Relaxed structures from a DFT study of a Si dangling bond (backed by three Si, a centre of the Pb family) near the interface of SiO2 on Si0.75Ge0.25(110) strained to Si

They can include metastable forms and reference structures, such as a clean host or a free molecule. Learned potentials proposed many of the starting structures, and made any amorphous part.

A reaction's end (Ge24H7O73Si128, charge +1), relaxed in r2SCAN:
232
Lattice="10.8886 0 0 0 11.5491 0 -0.1192 0.8476 31.2664" pbc="T T T"
Si 1.499 0.328 0.619
Si 7.939 2.167 0.632
Si 1.514 4.103 0.556
Si 7.97 6.079 0.63
Si 2.868 6.045 0.675
Si 1.47 7.905 0.65
Si 2.732 9.887 0.702
Si 2.905 2.208 0.778
Si 6.685 4.138 0.836
Si 6.719 8.039 0.841
Si 8.085 9.935 0.807
Si 6.646 0.217 0.854
Si 0.01 0.305 2.503
Si 9.503 2.204 2.452
Si 0.025 4.123 2.46
Si 9.501 6.026 2.461
Ge 0.02 7.952 2.566
Si 9.549 9.925 2.621
Si 4.036 6.048 2.708
Si 3.996 9.906 2.69
Si 5.356 0.247 2.781
Si 4.053 2.18 2.79
Ge 5.407 4.122 2.809
Ge 5.401 7.995 2.79
Si 1.245 0.268 4.538
Si 8.166 2.192 4.46
Si 1.292 4.157 4.491
Si 8.206 6.041 4.49
Si 6.792 0.287 4.615
Ge 2.619 2.196 4.645
Si 2.674 6.045 4.599
Si 1.306 7.941 4.604
Ge 2.649 9.899 4.63
Ge 8.19 9.901 4.599
Si 6.863 4.127 4.655
Si 6.83 7.944 4.667
Si 10.855 0.24 6.503
Ge 9.473 2.165 6.474
Ge -0.015 4.145 6.493
Si 4.086 6.037 6.502
Si 9.503 6.082 6.461
Si -0.021 7.974 6.544
Si 5.462 0.252 6.556
Ge 4.082 2.202 6.588
Si 5.474 4.139 6.551
Si 5.438 7.966 6.565
Si 4.087 9.893 6.557
Si 9.517 9.884 6.576
Ge 8.128 6.054 8.417
Ge 1.35 0.259 8.463
Si 6.796 0.258 8.484
Si 2.706 2.212 8.528
Si 8.13 2.182 8.461
Si 1.34 4.099 8.478
Si 6.78 4.094 8.487
Ge 2.721 6.042 8.471
Si 1.343 7.987 8.471
Si 6.754 7.997 8.519
Si 2.742 9.866 8.494
Si 8.15 9.889 8.493
Si 9.494 2.177 10.387
Si -0.008 4.076 10.406
Si 4.082 6.074 10.429
Ge 9.548 6.052 10.392
Si 0.022 8.008 10.425
Si 9.518 9.888 10.409
Si -0.03 11.809 10.429
Ge 5.411 11.805 10.438
Si 4.018 2.191 10.461
Ge 5.421 4.114 10.452
Si 5.434 7.975 10.473
Si 4.043 9.852 10.461
Si 8.137 2.18 12.315
Si 1.324 4.089 12.35
Si 1.351 11.791 12.347
Si 2.683 2.175 12.389
Si 6.786 4.083 12.406
Ge 8.14 6.04 12.378
Ge 2.681 6.051 12.355
Si 1.315 8.007 12.4
Si 6.749 7.977 12.431
Si 2.715 9.886 12.41
Ge 8.166 9.884 12.382
Si 6.782 11.821 12.394
Ge 9.531 2.199 14.243
Si 4.061 2.157 14.298
Si 0.013 4.137 14.297
Si 5.43 4.057 14.326
Ge 4.103 6.05 14.341
Si 9.536 6.049 14.303
Si -0.024 7.966 14.346
Ge 0.022 11.763 14.332
Si 5.423 11.812 14.314
Si 5.431 8.016 14.393
Si 4.039 9.905 14.381
Si 9.488 9.85 14.372
Si 1.467 4.079 16.158
Ge 8.088 6.036 16.195
Si 6.752 11.812 16.249
Si 2.785 2.148 16.258
Ge 8.21 2.169 16.258
Si 6.761 4.067 16.251
Si 2.731 6.018 16.286
Si 8.074 9.894 16.257
Si 1.355 11.833 16.32
Ge 1.318 7.962 16.353
Si 6.694 7.998 16.39
Si 2.719 9.912 16.37
Si 0.18 4.16 18.06
Si 9.52 5.919 18.057
Si 4.121 2.162 18.208
Si 9.657 2.298 18.175
Si 5.478 4.071 18.218
Si 4.082 5.948 18.197
Si 10.651 7.969 18.218
Si 9.401 9.968 18.164
Si -0.031 11.801 18.24
Si 5.456 11.777 18.21
Si 5.293 7.931 18.372
Si 4.002 9.956 18.376
H 3.208 2.175 19.395
O 8.636 2.729 19.401
O 8.617 5.486 19.377
O 1.045 4.308 19.528
O 6.441 11.725 19.535
O 6.393 4.086 19.604
O 3.221 5.841 19.644
O 8.538 10.095 19.574
O 0.865 11.603 19.612
O 6.099 7.664 19.809
O 3.118 10.243 19.759
Si 7.973 4.107 19.941
Si 1.875 5.398 20.342
Si 0.232 7.971 20.49
Si 7.43 10.856 20.465
Si 1.766 10.652 20.559
O 1.03 6.597 20.979
O 1.033 9.28 20.998
H 9.82 7.938 21.178
Si 6.106 8.193 21.331
O 6.649 9.717 21.313
O 8.281 4.11 21.506
O 8.085 11.897 21.515
O 2.348 4.715 21.917
O 1.967 11.466 21.935
O 4.621 8.225 22.002
O 6.979 7.213 22.306
O 3.01 2.154 22.492
O 4.932 4.003 22.567
H 1.857 5.248 22.572
Si 3.388 3.656 22.83
Si 8.74 4.618 22.946
Si 7.686 0.848 22.997
O 6.576 2.025 22.977
O 9.195 6.18 23.002
Si 2.052 0.981 23.131
O 10.002 3.76 23.461
Si 8.104 7.293 23.488
O 0.69 1.699 23.618
Si 6.101 3.428 23.595
Si 4.443 8.364 23.609
O 8.416 8.887 23.652
O 9.001 1.338 23.768
O 7.377 4.387 23.822
O 7.009 11.185 23.789
O 3.21 9.319 23.982
Si 10.203 2.314 24.186
O 4.086 6.882 24.204
O 5.824 8.932 24.246
O 2.925 4.042 24.32
Si 7.229 9.729 24.414
O 2.72 11.831 24.428
O 0.803 10.174 24.807
O 5.335 3.288 25.023
O 7.835 6.857 25.043
H 0.329 9.363 25.006
Si 2.404 10.323 24.971
Si 3.922 3.816 25.621
O 10.135 2.55 25.788
Si 3.61 6.731 25.757
O 2.002 6.941 25.846
O 7.604 9.937 25.97
O 10.297 7.173 26.115
O 9.086 4.894 26.322
O 4.035 5.268 26.316
Si 8.817 6.49 26.287
H 6.722 0.731 26.495
O 2.869 10.072 26.503
O 3.296 2.696 26.562
O 4.364 7.892 26.562
Si 0.805 7.045 26.937
Si 9.466 3.453 26.962
Si 6.789 10.91 27.002
O 5.312 10.316 27.164
Si 4.076 9.317 27.285
O 8.126 2.813 27.612
O 8.142 7.053 27.632
O 1.371 1.331 27.789
O 0.869 5.776 27.903
O 1.029 8.333 27.867
Si 2.65 2.29 27.983
O 10.478 3.599 28.216
O 7.486 10.874 28.456
O 9.867 12.039 28.547
O 2.177 3.652 28.724
O 9.7 9.437 28.7
Si 0.788 4.477 28.843
O 3.864 8.915 28.837
O 3.73 1.484 28.873
O 7.365 4.963 28.897
Si 7.444 3.365 28.983
Si 7.42 6.562 28.99
Si 0.54 12.14 28.963
O 5.923 2.84 29.056
O 5.916 7.167 29.061
Si 0.375 9.199 29.055
O 1.125 10.634 29.118
Si 8.945 10.816 29.1
Si 4.769 8.008 29.845
Si 4.809 2.07 29.93
O 8.303 2.926 30.296
O 8.315 6.982 30.285
O 0.667 1.349 30.389
O 0.544 4.875 30.386
O 0.502 8.518 30.509
O 3.779 6.998 30.637
O 8.883 10.903 30.705
O 5.535 0.91 30.785
H 3.559 10.752 30.829
O 4.011 3.065 30.922
O 5.523 9.014 30.857
H 5.595 5.036 30.981

A reaction's end (Ge24H7O73Si128, charge +1), relaxed in r2SCAN:
232
Lattice="10.8886 0 0 0 11.5491 0 -0.1192 0.8476 31.2664" pbc="T T T"
Si 1.51 4.102 0.541
Si 1.492 0.327 0.609
Si 7.932 2.163 0.625
Si 7.968 6.08 0.627
Si 1.464 7.904 0.647
Si 2.863 6.043 0.671
Si 2.725 9.886 0.694
Si 6.634 0.216 0.845
Si 2.899 2.206 0.763
Si 6.683 4.137 0.828
Si 6.715 8.039 0.837
Si 8.077 9.938 0.8
Si 9.496 2.205 2.446
Si 0.019 4.124 2.449
Si 0.005 0.307 2.497
Si 9.498 6.028 2.458
Ge 0.016 7.954 2.565
Si 9.543 9.928 2.613
Si 4.03 6.052 2.704
Si 3.988 9.909 2.683
Si 5.347 0.251 2.773
Si 4.046 2.184 2.778
Ge 5.401 4.125 2.8
Ge 5.394 7.999 2.786
Si 1.238 0.274 4.532
Si 8.16 2.197 4.453
Si 1.286 4.163 4.479
Si 8.199 6.047 4.484
Si 6.785 0.292 4.606
Ge 2.611 2.202 4.633
Si 6.856 4.132 4.647
Si 2.667 6.05 4.593
Si 1.3 7.947 4.602
Ge 2.643 9.905 4.624
Ge 8.184 9.907 4.591
Si 6.824 7.95 4.661
Si 10.848 0.248 6.498
Si 5.456 0.26 6.546
Ge 9.466 2.173 6.467
Si 5.468 4.147 6.542
Ge -0.022 4.153 6.481
Si 4.081 6.046 6.492
Si 9.497 6.091 6.453
Si 10.861 7.983 6.54
Si 4.08 9.902 6.55
Ge 4.076 2.211 6.575
Si 5.432 7.975 6.558
Si 9.511 9.892 6.568
Ge 8.121 6.066 8.409
Ge 1.344 0.27 8.458
Si 6.791 0.268 8.474
Si 2.699 2.224 8.513
Si 8.125 2.193 8.455
Si 1.333 4.11 8.464
Si 6.775 4.106 8.477
Ge 2.715 6.053 8.46
Si 1.338 7.999 8.465
Si 6.747 8.009 8.511
Si 2.736 9.877 8.489
Si 8.144 9.9 8.485
Si 4.016 2.204 10.442
Si 9.488 2.19 10.381
Si -0.016 4.09 10.392
Ge 5.415 4.128 10.443
Si 4.075 6.09 10.416
Ge 9.542 6.066 10.381
Si 0.018 8.021 10.421
Si 9.514 9.902 10.4
Si -0.036 11.821 10.424
Ge 5.405 11.816 10.427
Si 5.43 7.989 10.467
Si 4.035 9.864 10.457
Si 8.133 2.194 12.311
Si 1.315 4.108 12.332
Ge 2.676 6.067 12.34
Si 1.341 11.804 12.346
Si 2.669 2.19 12.361
Si 6.786 4.1 12.394
Ge 8.139 6.057 12.371
Si 1.305 8.024 12.4
Si 6.746 7.995 12.425
Si 2.708 9.9 12.407
Ge 8.165 9.899 12.376
Si 6.778 11.835 12.381
Si 4.07 2.177 14.249
Ge 9.523 2.22 14.242
Si 5.426 4.082 14.312
Si 0.01 4.155 14.281
Ge 4.097 6.074 14.321
Si 9.53 6.067 14.297
Ge 0.017 11.783 14.34
Si 5.415 11.82 14.3
Si -0.026 7.982 14.353
Si 5.432 8.033 14.388
Si 4.032 9.915 14.38
Si 9.481 9.872 14.37
Si 2.743 2.164 16.2
Si 1.446 4.12 16.15
Si 6.757 4.09 16.238
Ge 8.094 6.065 16.204
Si 6.769 11.843 16.218
Ge 8.222 2.198 16.277
Si 2.733 6.04 16.258
Si 8.083 9.901 16.268
Si 1.344 11.826 16.342
Ge 1.3 7.974 16.37
Si 6.689 8.02 16.389
Si 2.717 9.917 16.373
Si 4.37 2.181 17.863
Si 0.197 4.192 18.081
Si 9.523 5.94 18.071
Si 9.673 2.323 18.198
Si 5.477 4.172 18.248
Si 4.012 6.017 18.214
Si 9.408 9.966 18.182
Si 5.492 11.731 18.212
Si 10.67 7.974 18.267
Si -0.036 11.804 18.276
Si 5.306 7.946 18.383
Si 3.986 9.954 18.391
O 8.631 2.75 19.402
O 8.6 5.503 19.37
O 1.083 4.321 19.484
O 6.459 11.734 19.529
O 6.393 4.102 19.608
O 3.105 6.001 19.58
O 8.534 10.098 19.577
O 0.852 11.566 19.64
H 2.647 2.194 19.654
O 6.109 7.668 19.808
O 3.138 10.294 19.768
Si 7.977 4.127 19.964
H 3.159 1.958 20.151
Si 1.917 5.335 20.449
Si 7.438 10.86 20.486
Si 0.28 7.925 20.555
Si 1.78 10.647 20.606
O 0.993 6.532 21.014
O 1.107 9.24 21.019
H 9.847 7.976 21.203
Si 6.111 8.189 21.342
O 6.635 9.723 21.303
O 8.278 4.131 21.518
O 8.091 11.903 21.523
O 2.522 4.508 21.68
O 4.627 8.212 22.001
O 1.987 11.483 21.956
O 7.001 7.217 22.299
O 3.128 2.111 22.613
O 4.972 3.998 22.591
Si 3.379 3.704 22.768
Si 7.714 0.845 23.024
O 6.625 2.03 23.015
Si 8.745 4.611 22.974
O 9.2 6.173 23.021
Si 2.107 0.988 23.182
O 9.992 3.727 23.461
Si 8.113 7.286 23.499
O 0.73 1.702 23.64
Si 6.101 3.427 23.625
Si 4.446 8.338 23.613
O 8.422 8.881 23.661
O 9.055 1.282 23.778
O 7.025 11.173 23.789
O 7.389 4.385 23.851
O 3.205 9.283 23.978
Si 10.232 2.298 24.191
O 4.127 6.863 24.22
O 5.826 8.93 24.235
O 2.947 4.075 24.288
Si 7.231 9.72 24.421
O 2.7 11.775 24.479
O 0.785 10.089 24.814
H 0.339 9.246 24.923
Si 2.383 10.262 24.979
O 5.35 3.278 25.059
O 7.835 6.86 25.055
Si 3.906 3.811 25.583
O 10.143 2.54 25.794
Si 3.625 6.707 25.761
O 2.022 6.968 25.857
O 7.587 9.928 25.981
O 10.304 7.171 26.115
O 9.093 4.891 26.329
O 4.021 5.245 26.332
Si 8.827 6.487 26.288
H 6.691 0.723 26.491
O 3.262 2.691 26.53
O 2.851 10.008 26.512
O 4.393 7.86 26.578
Si 0.816 7.039 26.931
Si 9.471 3.447 26.958
Si 6.766 10.905 27.004
O 5.294 10.304 27.181
Si 4.073 9.282 27.286
O 8.128 2.809 27.611
O 8.155 7.048 27.639
O 1.371 1.313 27.789
O 0.88 5.755 27.881
O 1.014 8.308 27.897
Si 2.647 2.283 27.956
O 10.474 3.588 28.223
O 7.47 10.882 28.458
O 9.86 12.036 28.543
O 2.175 3.631 28.728
O 9.681 9.434 28.706
Si 0.793 4.466 28.828
O 3.856 8.89 28.845
O 3.737 1.484 28.85
O 7.381 4.959 28.918
Si 7.452 3.36 28.98
Si 7.433 6.558 28.993
Si 0.533 12.131 28.958
O 5.929 2.843 29.063
O 5.928 7.159 29.077
Si 0.354 9.189 29.061
O 1.108 10.623 29.131
Si 8.932 10.819 29.093
Si 4.77 7.995 29.847
Si 4.805 2.067 29.913
O 8.306 2.914 30.298
O 8.325 6.985 30.291
O 0.655 1.342 30.387
O 0.548 4.88 30.373
O 0.471 8.52 30.527
O 3.788 6.984 30.65
O 8.872 10.911 30.702
O 5.524 0.908 30.779
H 3.557 10.749 30.826
O 4.007 3.057 30.915
O 5.513 9.01 30.861
H 5.587 5.035 30.98

A reaction's end (Ge24H7O73Si128, charge +1), relaxed in HSE06:
232
Lattice="10.8886 0 0 0 11.5491 0 -0.1192 0.8476 31.2664" pbc="T T T"
Si 1.5 0.324 0.64
Si 1.514 4.098 0.558
Si 7.967 6.081 0.641
Si 7.936 2.169 0.651
Si 2.865 6.042 0.681
Si 1.469 7.905 0.665
Si 2.731 9.885 0.723
Si 2.903 2.206 0.789
Si 8.067 9.941 0.813
Si 6.633 0.225 0.866
Si 6.686 4.14 0.85
Si 6.712 8.037 0.852
Si 0.004 0.307 2.515
Si 9.499 2.207 2.466
Si 0.019 4.125 2.461
Si 9.496 6.026 2.47
Ge 0.014 7.954 2.577
Si 9.542 9.93 2.62
Si 4.029 6.051 2.715
Si 3.992 9.909 2.706
Si 5.348 0.251 2.793
Si 4.052 2.184 2.798
Ge 5.405 4.128 2.823
Ge 5.394 7.997 2.803
Si 1.237 0.273 4.545
Si 8.161 2.196 4.466
Si 1.286 4.165 4.489
Si 8.204 6.046 4.495
Si 6.788 0.293 4.62
Ge 2.61 2.202 4.648
Si 2.667 6.05 4.601
Si 1.3 7.946 4.613
Ge 2.643 9.905 4.643
Ge 8.186 9.907 4.6
Si 6.863 4.133 4.665
Si 6.829 7.947 4.675
Si 10.85 0.245 6.508
Ge 9.468 2.171 6.476
Ge -0.021 4.154 6.492
Si 4.085 6.045 6.495
Si 9.5 6.093 6.461
Si -0.026 7.983 6.548
Si 5.46 0.26 6.558
Ge 4.079 2.211 6.587
Si 5.472 4.148 6.553
Si 5.435 7.974 6.567
Si 4.087 9.901 6.562
Si 9.514 9.891 6.577
Ge 8.122 6.066 8.414
Ge 1.35 0.268 8.463
Si 6.794 0.268 8.482
Si 2.703 2.224 8.526
Si 8.125 2.191 8.46
Si 1.338 4.109 8.474
Si 6.777 4.103 8.485
Ge 2.718 6.053 8.459
Si 1.341 8 8.468
Si 6.749 8.011 8.519
Si 2.742 9.875 8.495
Si 8.145 9.9 8.489
Si 9.492 2.188 10.38
Si -0.012 4.086 10.399
Ge 5.417 4.126 10.447
Si 4.08 6.09 10.411
Ge 9.548 6.066 10.385
Si 0.019 8.025 10.417
Si 9.516 9.903 10.4
Si -0.033 11.822 10.425
Ge 5.405 11.817 10.434
Si 4.012 2.204 10.457
Si 5.432 7.99 10.471
Si 4.038 9.862 10.46
Si 8.135 2.194 12.304
Si 1.323 4.102 12.336
Ge 2.672 6.071 12.326
Si 1.347 11.805 12.342
Si 2.677 2.187 12.382
Si 6.787 4.095 12.397
Ge 8.139 6.055 12.372
Si 1.307 8.028 12.39
Si 6.749 7.996 12.425
Si 2.71 9.901 12.404
Ge 8.165 9.902 12.372
Si 6.779 11.838 12.387
Ge 9.527 2.216 14.235
Si 4.061 2.171 14.282
Si 5.425 4.074 14.306
Si 0.01 4.157 14.281
Ge 4.109 6.073 14.291
Si 9.537 6.071 14.296
Si -0.026 7.988 14.336
Ge 0.019 11.777 14.331
Si 5.418 11.824 14.302
Si 5.435 8.039 14.384
Si 4.034 9.921 14.371
Si 9.482 9.866 14.365
Si 1.509 4.102 16.111
Si 2.795 2.154 16.246
Ge 8.174 2.187 16.233
Si 6.736 4.096 16.241
Si 2.746 6.057 16.227
Ge 8.078 6.057 16.181
Si 6.738 11.816 16.24
Ge 1.313 7.984 16.339
Si 8.074 9.91 16.251
Si 1.359 11.847 16.316
Si 6.686 8.022 16.39
Si 2.724 9.929 16.363
Si 0.108 4.182 17.916
Si 9.629 2.297 18.143
Si 9.504 5.974 18.057
Si 4.131 2.181 18.193
Si 5.458 4.108 18.213
Si 4.051 5.987 18.154
Si 10.669 7.995 18.226
Si 9.398 9.983 18.162
Si -0.022 11.809 18.238
Si 5.457 11.789 18.209
Si 5.285 7.95 18.375
Si 3.994 9.978 18.376
H 3.204 2.187 19.37
O 8.672 2.768 19.394
O 8.636 5.504 19.372
O 3.034 5.934 19.468
O 6.446 11.732 19.521
O 6.411 4.111 19.563
O 1.011 4.236 19.58
O 8.541 10.123 19.563
O 0.856 11.632 19.623
O 3.105 10.285 19.741
O 6.082 7.668 19.805
Si 7.978 4.132 19.938
H 1.095 3.35 19.96
Si 1.956 5.403 20.489
Si 0.246 7.96 20.505
Si 7.428 10.867 20.464
Si 1.763 10.671 20.572
O 0.984 6.561 20.971
O 1.056 9.275 20.973
H 9.829 7.96 21.18
Si 6.114 8.192 21.333
O 6.647 9.716 21.284
O 8.268 4.13 21.496
O 8.077 11.903 21.515
O 2.511 4.522 21.683
O 1.949 11.475 21.944
O 4.636 8.214 22.007
O 7.004 7.222 22.291
O 3.051 2.117 22.552
O 4.953 3.964 22.578
Si 3.369 3.679 22.767
Si 7.699 0.828 23.015
O 6.61 2.011 23.02
Si 8.721 4.601 22.954
O 9.186 6.158 23.009
Si 2.07 0.98 23.162
O 9.961 3.707 23.441
Si 8.11 7.278 23.496
O 0.696 1.69 23.631
Si 6.088 3.409 23.616
Si 4.456 8.344 23.617
O 8.43 8.869 23.659
O 9.031 1.267 23.782
O 7.364 4.38 23.823
O 7.014 11.152 23.773
O 3.236 9.313 23.976
Si 10.202 2.287 24.191
O 4.097 6.877 24.215
O 5.845 8.903 24.241
O 2.939 4.049 24.28
Si 7.241 9.709 24.416
O 2.697 11.793 24.455
O 0.812 10.094 24.813
O 5.338 3.272 25.048
H 0.367 9.258 24.954
Si 2.407 10.281 24.977
O 7.847 6.851 25.051
Si 3.9 3.805 25.579
O 10.118 2.544 25.789
Si 3.607 6.711 25.757
O 2.007 6.959 25.869
O 7.607 9.934 25.967
O 10.299 7.159 26.139
O 9.078 4.887 26.335
O 4.013 5.245 26.306
Si 8.821 6.481 26.299
H 6.69 0.718 26.479
O 3.259 2.695 26.533
O 2.884 10.032 26.504
O 4.378 7.857 26.574
Si 9.468 3.45 26.967
Si 0.811 7.043 26.953
Si 6.786 10.902 26.994
O 5.325 10.283 27.177
Si 4.09 9.283 27.286
O 8.139 2.813 27.642
O 8.14 7.04 27.644
O 1.387 1.317 27.818
O 0.886 5.779 27.921
O 1.012 8.326 27.895
Si 2.658 2.293 27.967
O 10.492 3.603 28.208
O 7.499 10.892 28.439
O 9.882 12.038 28.572
O 2.184 3.646 28.721
O 9.695 9.442 28.731
Si 0.802 4.473 28.84
O 3.876 8.893 28.842
O 3.758 1.507 28.853
O 7.387 4.962 28.935
Si 7.463 3.367 29.009
Si 7.429 6.558 29.006
Si 0.553 12.131 28.986
O 5.943 2.853 29.095
O 5.925 7.151 29.088
Si 0.368 9.196 29.076
O 1.125 10.625 29.147
Si 8.943 10.825 29.107
Si 4.811 2.081 29.935
Si 4.772 7.994 29.856
O 8.315 2.93 30.327
O 8.316 6.986 30.304
O 0.675 1.333 30.414
O 0.559 4.86 30.388
O 0.495 8.523 30.534
O 3.78 6.994 30.655
O 8.847 10.914 30.708
O 5.522 0.923 30.803
O 3.998 3.062 30.929
O 5.518 9 30.871
H 3.564 10.752 30.857
H 5.589 5.033 31.003

A reaction's end (Ge24H7O73Si128, charge +1), relaxed in HSE06:
232
Lattice="10.8886 0 0 0 11.5491 0 -0.1192 0.8476 31.2664" pbc="T T T"
Si 1.497 0.324 0.639
Si 1.511 4.098 0.557
Si 7.963 6.081 0.641
Si 7.932 2.168 0.652
Si 2.862 6.042 0.683
Si 1.466 7.904 0.665
Si 2.727 9.884 0.724
Si 2.9 2.206 0.788
Si 8.064 9.941 0.812
Si 6.629 0.224 0.866
Si 6.682 4.139 0.851
Si 6.709 8.037 0.852
Si 0.001 0.307 2.515
Si 9.496 2.207 2.466
Si 0.016 4.125 2.46
Si 9.493 6.026 2.47
Ge 0.011 7.954 2.578
Si 9.539 9.93 2.62
Si 4.026 6.051 2.717
Si 3.989 9.909 2.707
Si 5.345 0.251 2.794
Si 4.049 2.184 2.797
Ge 5.401 4.128 2.823
Ge 5.391 7.997 2.803
Si 1.233 0.273 4.545
Si 8.158 2.197 4.467
Si 1.283 4.166 4.488
Si 8.2 6.047 4.495
Si 6.785 0.293 4.62
Ge 2.606 2.203 4.646
Si 2.664 6.051 4.603
Si 1.297 7.946 4.614
Ge 2.64 9.906 4.643
Ge 8.183 9.907 4.6
Si 6.86 4.133 4.666
Si 6.826 7.947 4.675
Si 10.846 0.246 6.508
Ge 9.465 2.172 6.477
Ge -0.024 4.154 6.49
Si 4.082 6.046 6.498
Si 9.497 6.093 6.46
Si 10.86 7.983 6.549
Si 5.457 0.26 6.558
Ge 4.076 2.211 6.585
Si 5.468 4.148 6.553
Si 5.431 7.974 6.568
Si 4.083 9.901 6.562
Si 9.511 9.891 6.577
Ge 8.118 6.067 8.413
Ge 1.345 0.269 8.464
Si 6.792 0.268 8.481
Si 2.698 2.225 8.522
Si 8.123 2.192 8.461
Si 1.333 4.109 8.472
Si 6.774 4.104 8.485
Ge 2.715 6.054 8.463
Si 1.337 8 8.47
Si 6.745 8.011 8.519
Si 2.738 9.875 8.496
Si 8.143 9.9 8.49
Si 4.012 2.204 10.45
Si 9.487 2.189 10.383
Si -0.016 4.087 10.396
Ge 5.413 4.128 10.447
Si 4.077 6.091 10.417
Ge 9.545 6.067 10.383
Si 0.018 8.025 10.421
Si 9.513 9.902 10.401
Si -0.038 11.821 10.426
Ge 5.402 11.815 10.431
Si 5.429 7.99 10.472
Si 4.034 9.862 10.461
Si 8.131 2.195 12.307
Si 1.316 4.107 12.333
Ge 2.673 6.07 12.337
Si 1.343 11.802 12.342
Si 2.666 2.189 12.367
Si 6.785 4.097 12.396
Ge 8.136 6.058 12.369
Si 1.304 8.027 12.397
Si 6.744 7.995 12.426
Si 2.708 9.9 12.407
Ge 8.163 9.9 12.374
Si 6.777 11.837 12.383
Ge 9.525 2.221 14.235
Si 4.068 2.175 14.255
Si 5.422 4.081 14.307
Si 0.009 4.159 14.276
Ge 4.099 6.076 14.316
Si 9.532 6.07 14.291
Si -0.025 7.983 14.345
Ge 0.015 11.78 14.331
Si 5.414 11.821 14.298
Si 5.433 8.037 14.387
Si 4.031 9.916 14.377
Si 9.482 9.866 14.366
Si 1.446 4.124 16.141
Si 2.728 2.164 16.185
Si 6.756 4.091 16.225
Ge 8.091 6.067 16.192
Si 6.771 11.84 16.211
Ge 8.221 2.2 16.265
Si 2.733 6.043 16.253
Si 8.083 9.905 16.259
Si 1.342 11.823 16.329
Ge 1.296 7.974 16.363
Si 6.689 8.024 16.388
Si 2.715 9.917 16.364
Si 4.352 2.183 17.872
Si 0.2 4.194 18.071
Si 9.521 5.936 18.058
Si 9.676 2.327 18.181
Si 5.488 4.18 18.224
Si 4.018 6.015 18.204
Si 9.405 9.974 18.172
Si 5.497 11.722 18.195
Si 10.654 7.976 18.251
Si -0.034 11.81 18.259
Si 5.301 7.95 18.379
Si 3.981 9.959 18.38
H 2.824 2.343 19.431
O 8.643 2.749 19.391
O 8.597 5.494 19.351
O 1.102 4.308 19.466
O 6.443 11.729 19.524
O 6.399 4.089 19.583
O 3.116 5.984 19.568
O 8.533 10.123 19.564
O 0.867 11.591 19.617
H 3.364 1.953 19.807
O 6.094 7.677 19.807
O 3.14 10.32 19.754
Si 7.98 4.12 19.946
Si 1.921 5.334 20.432
Si 0.278 7.925 20.53
Si 7.433 10.865 20.477
Si 1.774 10.655 20.585
O 0.997 6.534 20.978
O 1.108 9.243 20.971
H 9.859 7.975 21.203
Si 6.113 8.193 21.341
O 6.645 9.72 21.29
O 8.273 4.129 21.5
O 8.075 11.909 21.517
O 2.515 4.517 21.672
O 1.953 11.474 21.947
O 4.636 8.221 22.007
O 7.003 7.223 22.295
O 3.073 2.109 22.56
O 4.95 3.964 22.578
Si 3.356 3.689 22.753
Si 7.702 0.833 23.023
O 6.613 2.015 23.024
Si 8.723 4.602 22.96
O 9.185 6.159 23.013
Si 2.075 0.986 23.164
O 9.957 3.71 23.458
Si 8.11 7.277 23.5
O 0.703 1.692 23.639
Si 6.082 3.414 23.616
Si 4.452 8.344 23.617
O 8.427 8.869 23.663
O 9.038 1.265 23.785
O 7.36 4.385 23.822
O 7.017 11.154 23.776
O 3.23 9.309 23.978
Si 10.207 2.288 24.194
O 4.101 6.877 24.218
O 5.84 8.909 24.243
O 2.935 4.045 24.276
Si 7.238 9.71 24.419
O 2.693 11.79 24.458
O 0.807 10.087 24.818
H 0.371 9.244 24.935
Si 2.402 10.279 24.977
O 5.337 3.274 25.051
O 7.843 6.852 25.056
Si 3.894 3.804 25.572
O 10.119 2.539 25.795
Si 3.606 6.708 25.757
O 2.005 6.963 25.869
O 7.601 9.936 25.971
O 10.297 7.158 26.142
O 9.076 4.886 26.34
O 4.005 5.242 26.306
Si 8.819 6.479 26.3
H 6.681 0.719 26.484
O 3.257 2.693 26.532
O 2.881 10.028 26.505
O 4.375 7.853 26.579
Si 9.468 3.448 26.968
Si 0.81 7.043 26.952
Si 6.779 10.902 26.998
O 5.32 10.28 27.185
Si 4.085 9.279 27.287
O 8.138 2.812 27.645
O 8.139 7.039 27.647
O 1.386 1.315 27.82
O 0.887 5.777 27.919
O 1.009 8.322 27.9
Si 2.656 2.292 27.964
O 10.489 3.602 28.213
O 7.495 10.893 28.442
O 9.879 12.038 28.574
O 2.182 3.643 28.724
O 9.691 9.442 28.733
Si 0.801 4.472 28.839
O 3.87 8.89 28.844
O 3.756 1.507 28.853
O 7.385 4.961 28.942
Si 7.462 3.366 29.011
Si 7.428 6.557 29.008
Si 0.55 12.13 28.986
O 5.942 2.852 29.1
O 5.923 7.15 29.093
Si 0.364 9.195 29.078
Si 8.94 10.825 29.107
O 1.121 10.623 29.151
Si 4.808 2.08 29.934
Si 4.769 7.994 29.857
O 8.313 2.929 30.33
O 8.314 6.987 30.307
O 0.671 1.332 30.416
O 0.558 4.862 30.387
O 0.489 8.524 30.538
O 3.78 6.993 30.66
O 8.844 10.915 30.71
O 5.517 0.922 30.806
O 3.997 3.061 30.931
O 5.513 9 30.873
H 3.562 10.75 30.859
H 5.584 5.031 31.006
